Relaxed surfaces of Ge4WO11 (P-1)

Miller indices refer to the conventional cell with roughly a = 13.4 Å, b = 4.5 Å, c = 5.3 Å, alpha = 90.3°, beta = 81.5°, gamma = 80.5°. A slab's termination, or an adsorbate's site, needn't be the most stable one. Unless it was free, the lattice is the bulk crystal's, which may come from another functional.

A (100) slab (8 Ge, 22 O and 2 W atoms), relaxed in r2SCAN:
32
Lattice="4.5245 0 0 -0.014 5.2402 0 0 0 28.0986" pbc="T T F"
O 3.081 5.015 7.485
O 1.189 1.413 8.523
O 0.804 3.909 8.528
W 2.143 5.146 8.888
Ge 0.052 2.559 9.415
O 3.605 1.017 9.944
O 3.095 3.585 9.925
O 1.352 5.026 10.946
O 0.843 2.419 11.017
Ge 4.506 0.87 11.656
Ge 2.239 3.568 11.666
O 3.09 2.015 12.366
O 3.642 4.62 12.366
O 0.818 0.85 13.34
O 1.405 3.481 13.351
Ge 2.249 1.953 14.049
Ge 4.504 4.573 14.049
O 3.093 0.425 14.747
O 3.68 3.056 14.759
O 1.409 1.891 15.733
O 0.842 4.525 15.733
Ge 2.259 0.338 16.432
Ge -0.008 3.036 16.442
O 3.655 1.487 17.082
O 3.132 4.12 17.152
O 1.403 0.321 18.174
O 0.893 2.889 18.155
Ge 4.446 1.347 18.684
W 2.341 4 19.211
O 3.309 2.492 19.575
O 3.68 5.237 19.571
O 1.403 4.131 20.614
